Relaxed surfaces of CuP15 (P-1)

Miller indices refer to the conventional cell with roughly a = 9.7 Å, b = 7.2 Å, c = 10.2 Å, alpha = 81.9°, beta = 91.7°, gamma = 90.3°. A slab's termination, or an adsorbate's site, needn't be the most stable one. Unless it was free, the lattice is the bulk crystal's, which may come from another functional.

A (001) slab (4 Cu and 60 P atoms), relaxed in r2SCAN:
64
Lattice="7.199 0 0 -0.0548 9.7123 0 0 0 31.9386" pbc="T T F"
P 7.13 6.005 7.092
P 2.248 6.001 7.225
P 7.111 9.301 7.517
P 7.149 2.733 7.573
P 2.169 9.299 7.599
P 2.21 2.766 7.669
P 6.533 4.54 8.618
P 6.515 7.497 8.584
P 2.685 7.516 8.746
P 2.663 4.553 8.829
P 6.651 1.141 9.05
P 2.642 1.157 9.138
P 0.933 7.199 10.08
Cu 4.667 1.146 10.189
P 0.909 4.887 10.167
P 1.005 1.177 10.546
P 4.628 8.838 11.325
P 4.738 5.14 11.715
Cu 0.962 8.866 11.675
P 4.717 2.823 11.778
P 2.986 8.859 12.727
P 6.179 8.872 12.828
P 2.969 5.47 13.04
P 2.949 2.494 13.084
P 6.321 2.514 13.293
P 6.3 5.477 13.28
P 3.423 7.259 14.2
P 3.456 0.725 14.255
P 5.68 7.29 14.316
P 5.712 0.714 14.36
P 3.385 3.992 14.618
P 5.69 3.994 14.789
P 1.454 5.718 17.149
P 3.759 5.721 17.321
P 1.465 2.422 17.622
P 1.432 8.999 17.578
P 3.721 2.454 17.739
P 3.688 8.987 17.683
P 0.823 7.199 18.645
P 0.844 4.235 18.658
P 4.175 4.242 18.899
P 4.195 7.218 18.855
P 0.965 0.84 19.11
P 4.158 0.854 19.212
P 2.406 4.572 20.224
P 2.427 6.889 20.16
Cu 6.182 0.846 20.264
P 2.516 0.874 20.614
P 6.139 8.535 21.393
Cu 2.477 8.566 21.749
P 6.235 4.825 21.772
P 6.211 2.514 21.858
P 4.502 8.555 22.801
P 0.493 8.571 22.889
P 4.481 5.159 23.11
P 4.459 2.197 23.193
P 0.611 5.173 23.321
P 0.629 2.216 23.355
P 4.975 0.413 24.339
P 4.934 6.947 24.269
P 0.034 0.411 24.421
P -0.005 6.98 24.365
P 4.896 3.711 24.713
P 0.014 3.707 24.846

A (01-1) slab (4 Cu and 60 P atoms), relaxed in r2SCAN:
64
Lattice="9.7125 0 0 -0.3489 13.2506 0 0 0 23.5507" pbc="T T F"
P 3.675 9.844 7.052
P 6.914 9.542 7.394
P 0.376 9.595 7.355
Cu 8.565 5.961 7.582
P 0.783 2.819 7.738
P 2.164 8.393 7.695
P 0.875 4.993 7.839
P 5.128 8.356 7.773
P 4.193 2.49 7.937
P 7.194 2.461 7.981
P 4.529 4.698 8.009
P 8.522 8.156 8.05
P 6.837 4.651 8.109
P 3.66 11.441 8.73
P 0.363 11.128 9.018
P 2.383 2.147 9.114
P 6.935 11.081 9.054
P 8.973 2.126 9.2
P 5.673 1.805 9.419
P 2.474 8.51 9.896
P 0.828 5.133 10.004
P 4.785 8.467 9.977
P 4.196 4.936 10.216
P 8.497 8.152 10.207
P 2.168 10.698 10.162
P 5.12 10.669 10.183
P 7.169 4.928 10.3
P 8.523 10.3 10.408
P 2.426 3.761 10.694
P 8.949 3.754 10.758
Cu 0.815 7.247 10.879
P 5.669 3.499 10.996
P 4.003 1.187 12.555
Cu 8.508 10.69 12.672
P 0.723 0.932 12.793
P 7.246 0.926 12.857
P 0.8 7.637 13.142
P 0.826 9.785 13.344
P 2.154 13.009 13.251
P 5.126 13.001 13.335
P 7.155 7.238 13.389
P 4.203 7.268 13.368
P 8.495 12.804 13.547
P 4.538 9.47 13.573
P 6.849 9.427 13.655
P 3.999 2.881 14.132
P 7.289 2.539 14.437
P 0.699 2.56 14.351
P 8.959 6.809 14.533
P 2.388 6.856 14.496
P 5.663 6.496 14.821
P 2.835 0.035 15.441
P 0.801 9.781 15.501
P 4.794 13.239 15.541
P 2.478 2.226 15.57
P 5.479 2.196 15.613
P 8.448 12.943 15.712
P 8.889 1.868 15.813
P 4.195 9.581 15.778
P 7.159 9.544 15.856
Cu 0.758 11.976 15.969
P 8.947 8.342 16.196
P 2.408 8.395 16.157
P 5.648 8.093 16.499

A (011) slab (4 Cu and 60 P atoms), relaxed in r2SCAN:
64
Lattice="9.7125 0 0 -0.2677 11.5969 0 0 0 24.529" pbc="T T F"
P 8.648 10.83 6.908
P 5.242 11.149 7.036
P 2.238 11.187 7.064
Cu 0.865 7.765 7.567
P 8.554 8.768 7.595
P 4.9 9.066 7.777
P 5.744 3.781 7.906
P 2.594 9.143 7.852
P 7.314 0.232 8.061
P 0.733 0.278 8.134
P 9.023 4.125 8.125
P 2.468 4.173 8.144
P 4.269 5.4 8.136
P 7.238 5.376 8.107
P 4.024 0.633 8.25
P 0.875 5.696 8.431
P 8.601 9.213 9.719
P 5.746 2.773 9.986
P 2.267 9.538 10.024
P 5.229 9.507 9.95
P 7.021 10.74 10.043
P 9.011 3.115 10.147
P 0.464 10.761 10.093
P 2.472 3.166 10.168
P 6.919 5.904 10.246
P 4.601 5.97 10.273
P 3.766 11.119 10.279
P 0.898 6.278 10.51
Cu 8.586 7.312 10.986
P 4.268 3.931 11.134
P 7.234 3.892 11.14
P 0.871 4.252 11.262
P 8.574 7.345 13.267
P 2.211 7.705 13.389
P 5.177 7.665 13.395
Cu 0.858 4.285 13.543
P 8.547 5.319 14.019
P 5.679 0.478 14.25
P 4.844 5.627 14.256
P 2.526 5.693 14.283
P 8.981 0.836 14.436
P 6.973 8.431 14.361
P 0.433 8.482 14.382
P 2.424 0.857 14.486
P 7.178 2.059 14.505
P 3.698 8.824 14.543
P 4.216 2.09 14.579
P 0.844 2.384 14.81
P 8.57 5.901 16.098
P 5.421 10.963 16.279
P 2.207 6.221 16.422
P 5.176 6.197 16.393
P 6.976 7.424 16.385
P 0.422 7.472 16.404
P 8.712 11.319 16.395
P 2.13 11.365 16.468
P 3.701 7.816 16.623
P 6.851 2.454 16.677
P 4.545 2.531 16.752
P 0.891 2.829 16.934
Cu 8.58 3.832 16.962
P 4.203 0.448 17.493
P 7.207 0.41 17.465
P 0.796 0.767 17.621

A (02-1) slab (8 Cu and 120 P atoms), relaxed in r2SCAN:
128
Lattice="9.7125 0 0 -0.6573 22.4889 0 0 0 28.1385" pbc="T T F"
P 0.466 12.768 7.067
P 3.876 12.412 7.185
P 6.874 12.372 7.219
P 0.558 14.848 7.707
Cu 8.25 15.847 7.698
P 4.211 14.527 7.825
P 6.519 14.456 7.906
P 3.363 19.744 8.122
P 2.067 11.775 8.23
P 8.655 11.738 8.312
P 5.354 11.367 8.439
P 4.818 18.125 8.448
P 1.853 18.177 8.384
P 0.066 19.428 8.352
P 6.603 19.369 8.379
P 8.211 17.865 8.672
P 0.513 14.443 9.839
P 3.88 14.187 10.017
P 6.851 14.164 10.092
P 3.35 20.869 10.145
P 2.103 12.935 10.169
P 8.636 12.918 10.23
P 0.783 3.006 10.254
P 0.055 20.5 10.343
P 4.195 2.645 10.374
P 7.193 2.606 10.408
P 5.353 12.599 10.401
P 6.622 20.445 10.371
P 2.162 17.741 10.545
P 4.474 17.678 10.61
P 8.19 17.322 10.76
P 0.874 5.096 10.87
Cu 8.568 6.102 10.856
P 4.529 4.773 10.968
P 6.838 4.705 11.053
Cu 0.503 16.277 11.2
P 3.652 9.989 11.31
P 1.856 19.795 11.347
P 2.384 2.028 11.431
P 4.809 19.759 11.361
P 8.972 1.988 11.511
P 6.92 9.629 11.55
P 0.382 9.676 11.524
P 8.215 19.355 11.484
P 2.157 8.411 11.57
P 5.132 8.387 11.616
P 5.674 1.63 11.654
P 8.522 8.117 11.842
P 0.829 4.712 13.005
P 4.194 4.481 13.167
P 7.173 4.455 13.245
P 2.427 3.218 13.35
P 3.648 11.135 13.316
P 8.948 3.198 13.411
P 6.936 10.716 13.533
P 0.369 10.761 13.508
P 0.491 16.086 13.489
P 5.671 2.904 13.585
P 3.893 15.676 13.614
P 6.851 15.652 13.617
P 2.479 7.996 13.732
P 4.795 7.946 13.784
Cu 8.203 19.168 13.768
P 8.498 7.585 13.934
P 0.516 18.122 14.205
Cu 0.812 6.539 14.37
P 6.536 17.71 14.406
P 4.22 17.761 14.354
P 5.122 10.031 14.524
P 2.164 10.055 14.522
P 4.001 0.314 14.554
P 8.524 9.621 14.65
P 8.646 14.946 14.631
P 2.079 14.99 14.606
P 0.724 0.02 14.728
P 7.244 0 14.789
P 5.366 14.572 14.823
P 1.842 21.252 14.893
P 4.82 21.226 14.971
P 8.185 20.994 15.134
P 0.493 17.59 16.297
P 3.998 1.588 16.485
P 3.883 17.32 16.523
P 0.7 1.23 16.627
P 8.632 16.031 16.614
P 2.094 16.078 16.589
P 6.857 17.296 16.568
P 7.288 1.19 16.708
P 0.8 6.352 16.654
P 4.206 5.948 16.777
P 7.158 5.911 16.791
P 5.363 15.718 16.829
Cu 8.512 9.43 16.939
P 2.176 21.002 17.085
P 4.486 20.933 17.17
Cu 0.447 19.605 17.283
P 8.14 20.611 17.269
P 0.825 8.384 17.378
P 4.54 8.029 17.528
P 6.853 7.966 17.593
P 2.479 0.612 17.73
P 3.661 13.108 17.737
P 5.477 0.573 17.765
P 8.96 5.207 17.796
P 2.393 5.262 17.767
P 8.889 0.212 17.884
P 0.378 12.788 17.908
P 5.665 4.838 17.993
P 2.163 11.543 18.046
P 6.911 12.772 17.969
P 5.135 11.52 18.122
P 8.501 11.263 18.3
P 0.804 7.842 19.466
P 4.197 7.582 19.691
P 3.66 14.34 19.699
P 2.412 6.338 19.759
P 8.948 6.279 19.787
P 7.162 7.53 19.754
P 0.36 13.969 19.827
P 6.948 13.932 19.908
P 5.651 5.963 20.017
P 2.496 11.251 20.233
P 4.803 11.18 20.314
Cu 0.765 9.86 20.441
P 8.456 10.859 20.431
P 2.14 13.335 20.919
P 5.139 13.295 20.953
P 8.548 12.939 21.071
